Relaxed crystal structures

Na2Sc2Sb2O (I4/mmm), relaxed in r2SCAN+rVV10:
{"group": "I4/mmm", "cell": {"a": 4.387, "c": 16.184}, "sites": [["Na", "4e", 0, 0, 0.1773], ["Sc", "4c", 0, 0.5, 0], ["Sb", "4e", 0, 0, 0.3744], ["O", "2a", 0, 0, 0]]}

ScOs2Sb (Fm-3m), relaxed in r2SCAN+rVV10:
{"group": "Fm-3m", "cell": {"a": 6.358}, "sites": [["Sc", "4a", 0, 0, 0], ["Sb", "4b", 0.5, 0.5, 0.5], ["Os", "8c", 0.25, 0.25, 0.25]]}

ScSn3SbTe3 (Pm-3m), relaxed in r2SCAN+rVV10:
{"group": "Pm-3m", "cell": {"a": 6.19}, "sites": [["Sc", "1a", 0, 0, 0], ["Sb", "1b", 0.5, 0.5, 0.5], ["Sn", "3c", 0, 0.5, 0.5], ["Te", "3d", 0.5, 0, 0]]}

LiScAu2Sb2 (P-4m2), relaxed in r2SCAN+rVV10:
{"group": "P-4m2", "cell": {"a": 4.536, "c": 6.368}, "sites": [["Sc", "1a", 0, 0, 0], ["Sb", "1b", 0.5, 0.5, 0], ["Li", "1c", 0.5, 0.5, 0.5], ["Sb", "1d", 0, 0, 0.5], ["Au", "2g", 0, 0.5, 0.2528]]}

Sc2Ir2CdSb2 (P-4m2), relaxed in r2SCAN+rVV10:
{"group": "P-4m2", "cell": {"a": 4.418, "c": 6.944}, "sites": [["Ir", "1a", 0, 0, 0], ["Cd", "1b", 0.5, 0.5, 0], ["Ir", "1c", 0.5, 0.5, 0.5], ["Sc", "2g", 0, 0.5, 0.272], ["Sb", "2g", 0, 0.5, 0.7248]]}

Li2Sc2Sb2O (I4/mmm), relaxed in r2SCAN+rVV10:
{"group": "I4/mmm", "cell": {"a": 4.378, "c": 14.84}, "sites": [["Li", "4d", 0, 0.5, 0.25], ["Sc", "4c", 0, 0.5, 0], ["Sb", "4e", 0, 0, 0.3649], ["O", "2a", 0, 0, 0]]}

Sc2BiSb (P4/mmm), relaxed in r2SCAN+rVV10:
{"group": "P4/mmm", "cell": {"a": 4.187, "c": 5.92}, "sites": [["Sc", "1a", 0, 0, 0], ["Sb", "1c", 0.5, 0.5, 0], ["Sc", "1d", 0.5, 0.5, 0.5], ["Bi", "1b", 0, 0, 0.5]]}

CaScSbTe (P4/mmm), relaxed in r2SCAN+rVV10:
{"group": "P4/mmm", "cell": {"a": 4.281, "c": 6.156}, "sites": [["Sc", "1a", 0, 0, 0], ["Sb", "1c", 0.5, 0.5, 0], ["Ca", "1d", 0.5, 0.5, 0.5], ["Te", "1b", 0, 0, 0.5]]}

SrScSbTe (P4/mmm), relaxed in r2SCAN+rVV10:
{"group": "P4/mmm", "cell": {"a": 4.406, "c": 6.341}, "sites": [["Sc", "1a", 0, 0, 0], ["Sb", "1c", 0.5, 0.5, 0], ["Sr", "1d", 0.5, 0.5, 0.5], ["Te", "1b", 0, 0, 0.5]]}
